Relaxed structures: Fm-3m PtSn2(111) on P-3m1 CaMg2N2(0001)

4 cells of PtSn2(111) on 7 of CaMg2N2(0001), with [01-1] along [5-4-10]; the film is strained by +2.1% and +2.1% in the plane and −2.4% along its normal. The learned potential PET-MAD placed the film on the substrate, for up to three pairs of terminations. DFT then relaxed up to 6 Å on each side of the interface, with the rest of the substrate held and the rest of the film rigid, and the same atoms of each slab alone.

The interface (21 Ca, 42 Mg, 42 N, 16 Pt and 32 Sn atoms), relaxed in r2SCAN+rVV10:
153
Lattice="-1.7616 9.1534 0 -7.0463 -6.1023 0 0 0 44.8" pbc="T T F"
Mg -7.046 -2.032 6.633
Mg -3.523 -2.032 6.633
Mg -5.285 1.019 6.633
Mg -1.761 1.019 6.633
Mg -7.046 4.07 6.633
Mg -3.523 4.07 6.633
Mg -1.761 7.121 6.633
N -7.046 -4.067 7.225
N -5.284 -1.016 7.225
N -1.761 -1.016 7.225
N -7.046 2.035 7.225
N -3.522 2.035 7.225
N -5.284 5.086 7.225
N -1.761 5.086 7.225
Ca -5.278 -3.047 8.826
Ca -7.04 0.004 8.826
Ca -3.516 0.004 8.826
Ca -8.801 3.055 8.826
Ca -5.278 3.055 8.826
Ca -1.755 3.055 8.826
Ca -3.516 6.106 8.826
N -7.045 -2.035 10.452
N -3.522 -2.034 10.452
N -5.284 1.017 10.452
N -1.761 1.017 10.452
N -7.045 4.068 10.452
N -3.522 4.068 10.452
N -1.761 7.119 10.452
Mg -7.046 -4.068 10.997
Mg -5.284 -1.017 10.997
Mg -1.761 -1.017 10.997
Mg -7.046 2.034 10.997
Mg -3.522 2.034 10.997
Mg -5.284 5.085 10.997
Mg -1.761 5.085 10.997
Mg -7.046 -2.034 12.687
Mg -3.523 -2.034 12.687
Mg -5.285 1.017 12.687
Mg -1.762 1.017 12.687
Mg -7.046 4.068 12.687
Mg -3.523 4.068 12.687
Mg -1.762 7.119 12.687
N -7.046 -4.068 13.245
N -5.285 -1.017 13.245
N -1.762 -1.017 13.245
N -7.046 2.034 13.245
N -3.523 2.034 13.245
N -5.285 5.085 13.245
N -1.762 5.085 13.245
Ca -5.285 -3.051 14.861
Ca -7.046 0 14.861
Ca -3.523 0 14.861
Ca 0 0 14.861
Ca -5.285 3.051 14.861
Ca -1.762 3.051 14.861
Ca -3.523 6.102 14.861
N -7.046 -2.034 16.478
N -3.523 -2.034 16.478
N -5.285 1.017 16.478
N -1.762 1.017 16.478
N -7.046 4.068 16.478
N -3.523 4.068 16.478
N -1.762 7.119 16.478
Mg -7.046 -4.068 17.036
Mg -5.285 -1.017 17.036
Mg -1.762 -1.017 17.036
Mg -7.046 2.034 17.036
Mg -3.523 2.034 17.036
Mg -5.285 5.085 17.036
Mg -1.762 5.085 17.036
Mg -7.044 -2.044 18.741
Mg -3.529 -2.037 18.749
Mg -5.278 1.019 18.733
Mg -1.759 1.02 18.728
Mg -7.051 4.081 18.732
Mg -3.52 4.074 18.728
Mg -1.765 7.114 18.73
N -5.292 5.081 19.249
N -7.062 -4.065 19.339
N -5.296 -1.013 19.296
N -1.756 -0.999 19.27
N -7.052 2.034 19.272
N -3.502 2.038 19.295
N -1.744 5.065 19.294
Ca -7.024 0.046 20.881
Ca -3.55 -0.012 20.905
Ca -8.762 3.015 20.885
Ca -5.286 3.074 20.854
Ca -1.846 3.068 20.944
Ca -3.506 6.104 20.882
Ca -5.267 -3.077 20.968
N -3.506 -2.044 22.306
N -5.283 1.025 22.337
N -3.503 4.097 22.325
N -1.759 7.115 22.328
N -7.049 4.056 22.388
Mg -7.048 1.975 23.021
N -6.935 -2.046 23.127
N -1.892 0.982 23.09
Mg -5.267 5.098 23.088
Mg -1.781 -1.221 23.202
Mg -5.014 -0.886 23.199
Mg -3.799 2.235 23.222
Mg -1.786 5.185 23.235
Mg -6.945 -4.275 23.437
Sn -6.505 -2.006 25.307
Sn -2.398 0.971 25.271
Sn -3.578 5.574 25.54
Sn -7.015 2.608 25.686
Pt -3.579 -1.431 26.187
Pt -4.316 2.946 26.306
Pt -7.009 -4.512 26.385
Pt -8.053 -0.027 26.447
Sn -5.308 0.475 27.117
Sn -1.818 3.519 27.242
Sn -6.157 5.199 27.165
Sn -2.689 8.155 27.198
Sn -3.539 -1.408 29.007
Sn -4.431 3.12 29.042
Sn -7.033 -4.478 29.107
Sn -7.911 0.097 29.121
Pt -5.276 0.584 29.969
Pt -1.785 3.661 29.988
Pt -6.143 5.184 29.954
Pt -2.675 8.223 29.966
Sn -6.177 -1.954 30.837
Sn -2.654 1.097 30.837
Sn -7.057 2.623 30.837
Sn -3.534 5.674 30.837
Sn -5.295 0.589 32.723
Sn -1.771 3.641 32.723
Sn -6.175 5.166 32.723
Sn -2.652 8.217 32.723
Pt -6.176 -1.953 33.599
Pt -2.653 1.098 33.599
Pt -7.057 2.624 33.599
Pt -3.534 5.675 33.599
Sn -7.058 -4.497 34.458
Sn -3.534 -1.446 34.458
Sn -7.938 0.08 34.458
Sn -4.415 3.131 34.458
Sn -6.168 -1.959 36.413
Sn -2.645 1.092 36.413
Sn -7.048 2.618 36.413
Sn -3.525 5.669 36.413
Pt -7.048 -4.503 37.143
Pt -3.525 -1.452 37.143
Pt -7.928 0.074 37.143
Pt -4.405 3.125 37.143
Sn -5.286 0.577 38.208
Sn -1.763 3.628 38.208
Sn -6.167 5.154 38.208
Sn -2.643 8.205 38.208

The strained slab of Fm-3m PtSn2(111) alone (16 Pt and 32 Sn atoms), relaxed in r2SCAN+rVV10:
48
Lattice="-1.7616 9.1534 0 -7.0463 -6.1023 0 0 0 25.92" pbc="T T F"
Sn -6.206 -2.044 6.574
Sn -2.683 1.008 6.574
Sn -7.087 2.533 6.574
Sn -3.564 5.584 6.574
Pt -7.075 -4.553 7.619
Pt -3.552 -1.501 7.619
Pt -7.956 0.024 7.619
Pt -4.433 3.075 7.619
Sn -5.314 0.53 8.316
Sn -1.791 3.581 8.316
Sn -6.195 5.107 8.316
Sn -2.672 8.158 8.316
Sn -7.057 -4.499 10.273
Sn -3.533 -1.448 10.273
Sn -7.937 0.078 10.273
Sn -4.414 3.129 10.273
Pt -5.298 0.579 11.129
Pt -1.774 3.63 11.129
Pt -6.178 5.156 11.129
Pt -2.655 8.207 11.129
Sn -6.181 -1.973 12.016
Sn -2.658 1.078 12.016
Sn -7.062 2.604 12.016
Sn -3.539 5.655 12.016
Sn -5.299 0.57 13.902
Sn -1.776 3.622 13.902
Sn -6.18 5.147 13.902
Sn -2.657 8.198 13.902
Pt -6.181 -1.972 14.778
Pt -2.658 1.079 14.778
Pt -7.062 2.605 14.778
Pt -3.539 5.656 14.778
Sn -7.062 -4.516 15.637
Sn -3.539 -1.465 15.637
Sn -7.943 0.061 15.637
Sn -4.42 3.112 15.637
Sn -6.172 -1.978 17.592
Sn -2.649 1.073 17.592
Sn -7.053 2.599 17.592
Sn -3.53 5.65 17.592
Pt -7.052 -4.522 18.322
Pt -3.529 -1.471 18.322
Pt -7.933 0.055 18.322
Pt -4.41 3.106 18.322
Sn -5.291 0.558 19.386
Sn -1.768 3.609 19.386
Sn -6.171 5.135 19.386
Sn -2.648 8.186 19.386
